Relaxed structures from a DFT study of the aqueous equilibrium [Hf(OH)6]²⁻ + C2H2O4 ⇌ [Hf(C2O4)(OH)4]²⁻ + 2 H2O; ligand, in any protonation state: oxalate

They can include metastable forms and fragments. Learned potentials proposed many of the starting structures.

A dissolved species (2 C, 4 H, 1 Hf and 8 O atoms, charge -2, singlet), relaxed in B3LYP-D4 in a continuum of water:
15
pbc="F F F"
Hf -0.672 -0.307 0.645
O 0.23 -0.555 -1.383
C 1.118 0.259 -1.817
O 1.687 0.197 -2.911
C 1.465 1.416 -0.815
O 0.811 1.366 0.282
O 2.304 2.267 -1.128
O 0.934 -1.469 1.26
O -2.1 0.806 -0.364
O -1.032 0.503 2.471
O -1.937 -1.926 0.646
H 1.514 -1.944 0.651
H -2.144 0.873 -1.327
H -0.58 1.283 2.819
H -1.597 -2.771 0.97

A dissolved species (2 C, 6 H, 1 Hf and 9 O atoms, charge -2, singlet), relaxed in B3LYP-D4 in a continuum of water:
18
pbc="F F F"
Hf 0.984 0.232 -0.743
O -0.314 -1.281 0.238
C -1.44 -1.557 0.774
O -1.686 -2.612 1.382
C -2.579 -0.507 0.652
O -3.663 -0.904 0.173
O -2.336 0.667 1.064
O 0.109 1.524 0.998
O 2.153 1.802 -1.33
O -0.675 0.953 -1.711
O 2.361 -0.34 0.686
O 1.466 -1.101 -2.206
H 2.144 -0.855 1.474
H 0.561 1.381 1.844
H 3.063 1.901 -1.018
H -1.508 1.204 -1.291
H 2.204 -1.718 -2.115
H -0.845 1.213 1.128

A dissolved species (2 C, 4 H, 1 Hf and 8 O atoms, charge -2, singlet), relaxed in B3LYP-D4 in a continuum of water:
15
pbc="F F F"
Hf -0.561 0.804 -0.06
O -0.226 -1.049 1.202
C 0.749 -1.834 0.941
O 1.042 -2.866 1.555
C 1.616 -1.387 -0.288
O 1.219 -0.301 -0.836
O 2.583 -2.068 -0.643
O -2.158 1.237 1.117
O -1.606 -0.398 -1.389
O -0.577 2.393 -1.362
O 0.839 1.779 1.116
H -2.459 0.685 1.851
H -1.178 -0.968 -2.04
H -1.075 2.305 -2.186
H 1.794 1.668 1.023

A dissolved species (2 C, 4 H, 1 Hf and 8 O atoms, charge -2, singlet), relaxed in B3LYP-D4 in a continuum of water:
15
pbc="F F F"
Hf -0.522 -0.001 -0.543
O 1.03 1.238 0.487
C 1.73 0.751 1.443
O 2.606 1.342 2.078
C 1.382 -0.74 1.782
O 0.457 -1.234 1.045
O 1.982 -1.326 2.686
O -1.186 1.608 -1.63
O 0.968 -0.458 -1.913
O -1.942 0.455 0.901
O -1.583 -1.614 -1.239
H -2.647 1.102 0.772
H -0.728 1.835 -2.451
H 0.874 -1.121 -2.609
H -2.421 -1.836 -0.811

A dissolved species (2 C, 6 H, 1 Hf and 9 O atoms, charge -2, singlet), relaxed in B3LYP-D4 in a continuum of water:
18
pbc="F F F"
Hf 0.494 0.206 -0.348
O -1.697 0.889 -0.392
C -2.554 0.451 0.447
O -3.751 0.758 0.496
C -1.962 -0.563 1.477
O -0.715 -0.787 1.317
O -2.687 -1.068 2.342
O 2.467 0.187 -1.027
O -0.103 -1.53 -1.362
O 0.809 1.624 1.161
O 0.353 1.509 -1.957
O 1.812 -1.266 1.018
H 2.494 -1.742 0.519
H 2.599 0.751 -1.801
H 0.229 -1.643 -2.263
H -0.537 1.869 -2.076
H 1.483 2.297 0.993
H 1.269 -1.94 1.458

A dissolved species (2 C, 6 H, 1 Hf and 9 O atoms, charge -2, singlet), relaxed in B3LYP-D4 in a continuum of water:
18
pbc="F F F"
Hf -1.067 0.784 0.008
O 3.442 -2.145 -0.709
C 2.357 -1.65 -0.343
O 1.62 -2.086 0.589
C 1.867 -0.368 -1.11
O 0.615 -0.116 -1.055
O 2.697 0.306 -1.732
O -2.511 1.221 1.376
O -1.57 2.258 -1.314
O -0.476 -0.888 1.515
O 0.389 1.961 0.887
O -2.137 -0.692 -0.969
H -2.24 2.085 -1.991
H -0.251 -0.573 2.404
H -1.738 -1.346 -1.557
H 1.331 1.92 0.677
H -2.681 0.685 2.162
H 0.353 -1.355 1.161

A dissolved species (2 C, 4 H, 1 Hf and 8 O atoms, charge -2, singlet), relaxed in B3LYP-D4 in a continuum of water:
15
pbc="F F F"
Hf -0.018 0.938 -0.295
O 1.164 -0.512 0.985
C 0.74 -1.705 1.158
O 1.294 -2.589 1.821
C -0.618 -2.011 0.433
O -1.089 -1.021 -0.228
O -1.133 -3.129 0.533
O -1.175 1.367 1.372
O 0.928 0.111 -1.945
O -1.31 2.01 -1.477
O 1.411 2.326 0.09
H -1.181 1.988 -2.435
H 0.678 -0.736 -2.337
H 2.193 2.17 0.635
H -1.883 0.793 1.691

A dissolved species (2 C, 6 H, 1 Hf and 9 O atoms, charge -2, singlet), relaxed in B3LYP-D4 in a continuum of water:
18
pbc="F F F"
Hf 1.033 0.096 -0.625
O -0.414 -1.363 0.203
C -1.596 -1.585 0.635
O -1.967 -2.656 1.143
C -2.639 -0.44 0.512
O -3.698 -0.706 -0.095
O -2.352 0.668 1.056
O 0.125 1.436 1.062
O 2.304 1.575 -1.243
O -0.522 0.953 -1.664
O 2.276 -0.501 0.908
O 1.56 -1.322 -1.988
H 2.105 -0.449 1.856
H 0.535 1.326 1.933
H 3.203 1.615 -0.89
H -1.309 1.352 -1.271
H 2.198 -1.153 -2.693
H -0.841 1.156 1.162

A dissolved species (2 C, 4 H, 1 Hf and 8 O atoms, charge -2, singlet), relaxed in B3LYP-D4 in a continuum of water:
15
pbc="F F F"
Hf 0.334 -0.905 -0.161
O -0.986 0.419 1.059
C -0.987 1.689 0.891
O -1.676 2.502 1.514
C 0 2.184 -0.223
O 0.65 1.245 -0.796
O 0.088 3.391 -0.472
O -1.285 -0.965 -1.458
O 1.713 -1.454 -1.545
O 1.703 -0.584 1.364
O -0.168 -2.714 0.673
H -2.159 -0.625 -1.228
H 2.204 -0.842 -2.109
H 1.483 -0.143 2.194
H -0.914 -3.2 0.297

A dissolved species (2 C, 4 H, 1 Hf and 8 O atoms, charge -2, singlet), relaxed in B3LYP-D4 in a continuum of water:
15
pbc="F F F"
Hf 0.006 0.712 -0.243
O 0.965 -0.75 1.153
C 0.558 -1.964 1.214
O 1.02 -2.852 1.934
C -0.641 -2.275 0.252
O -1.024 -1.264 -0.436
O -1.124 -3.409 0.211
O -1.167 1.248 1.385
O 1.183 0.058 -1.825
O -1.357 1.627 -1.472
O 1.428 2.137 0.151
H -1.22 1.588 -2.428
H 1.951 0.551 -2.141
H 1.313 2.707 0.924
H -1.892 1.884 1.32

A dissolved species with 12 outer waters (2 C, 28 H, 1 Hf and 20 O atoms, charge -2, singlet), relaxed in B3LYP-D4 in a continuum of water:
51
pbc="F F F"
Hf -0.077 0.357 0.098
O -0.291 -1.32 1.584
C 0.446 -2.363 1.5
O 0.404 -3.339 2.254
C 1.46 -2.318 0.312
O 1.384 -1.252 -0.387
O 2.234 -3.261 0.118
O -1.69 1.217 1.03
O -1.293 -0.66 -1.278
O 0.323 1.782 -1.352
O 1.428 1.134 1.251
H -2.275 0.628 1.547
H -0.888 -1.131 -2.034
H -0.387 1.848 -2.017
H 1.953 1.951 1.146
O 0.06 -1.682 -3.595
H 0.784 -1.028 -3.452
H -0.4 -1.375 -4.39
O -3.678 -1.493 -0.458
H -4.316 -0.847 -0.795
H -2.792 -1.189 -0.813
O -2.277 1.426 -2.807
H -1.998 0.62 -2.307
H -2.724 1.962 -2.116
O -3.036 -1.068 2.219
H -3.355 -1.252 1.303
H -2.091 -1.32 2.182
O 0.417 4.254 -0.183
H 0.364 3.379 -0.649
H -0.157 4.134 0.607
O 1.945 -5.655 2.342
H 1.558 -6.093 3.114
H 1.435 -4.817 2.253
O 2.841 -0.516 2.85
H 2.297 0.083 2.268
H 2.197 -0.938 3.437
O -1.131 3.659 2.075
H -1.971 4.14 2.098
H -1.37 2.748 1.76
O 2.084 0.089 -2.812
H 2.207 -0.505 -2.047
H 1.535 0.808 -2.423
O 2.834 3.594 0.899
H 1.991 3.955 0.521
H 2.941 4.045 1.75
O 3.782 -2.962 -2.174
H 3.249 -3.079 -1.354
H 4.357 -3.74 -2.206
O -3.32 2.735 -0.557
H -2.759 2.177 0.043
H -4.232 2.476 -0.358

A dissolved species with 12 outer waters (2 C, 28 H, 1 Hf and 20 O atoms, charge -2, singlet), relaxed in B3LYP-D4 in a continuum of water:
51
pbc="F F F"
Hf -0.361 1.626 -0.352
O 0.512 -0.204 0.571
C 1.453 -0.851 -0.013
O 1.95 -1.909 0.372
C 1.935 -0.175 -1.332
O 1.287 0.877 -1.645
O 2.868 -0.669 -1.98
O -1.589 1.902 1.272
O -1.732 0.315 -1.25
O -0.918 3.034 -1.732
O 1.076 2.822 0.545
H -2.404 1.381 1.308
H -2.169 0.645 -2.057
H -0.401 3.832 -1.906
H 0.86 3.451 1.247
O -2.592 1.935 -3.539
H -1.997 2.461 -2.942
H -3.474 2.314 -3.411
O -2.249 -2.365 2.145
H -2.741 -1.763 1.541
H -1.593 -1.79 2.606
O -0.546 1.825 3.72
H -0.965 1.924 2.816
H -1.157 2.236 4.349
O -3.586 -0.793 0.294
H -2.91 -0.316 -0.274
H -4.245 -0.129 0.546
O 3.621 0.617 -4.328
H 4.331 0.069 -4.692
H 3.355 0.159 -3.497
O -3.793 -2.839 -1.661
H -3.926 -2.167 -0.961
H -2.836 -2.739 -1.866
O -0.158 -0.891 3.188
H 0.152 -0.698 2.275
H -0.355 0 3.548
O -0.407 -3.578 0.472
H -1.068 -3.174 1.087
H 0.429 -3.111 0.657
O 3.232 1.496 1.424
H 4.012 2.046 1.255
H 2.465 2.008 1.042
O 4.493 -2.878 -1.488
H 3.884 -2.116 -1.604
H 5.131 -2.791 -2.211
O -1.041 -2.261 -1.922
H -1.221 -1.323 -1.662
H -0.789 -2.716 -1.087
O 2.257 1.78 4.056
H 2.632 1.663 3.155
H 1.287 1.83 3.918
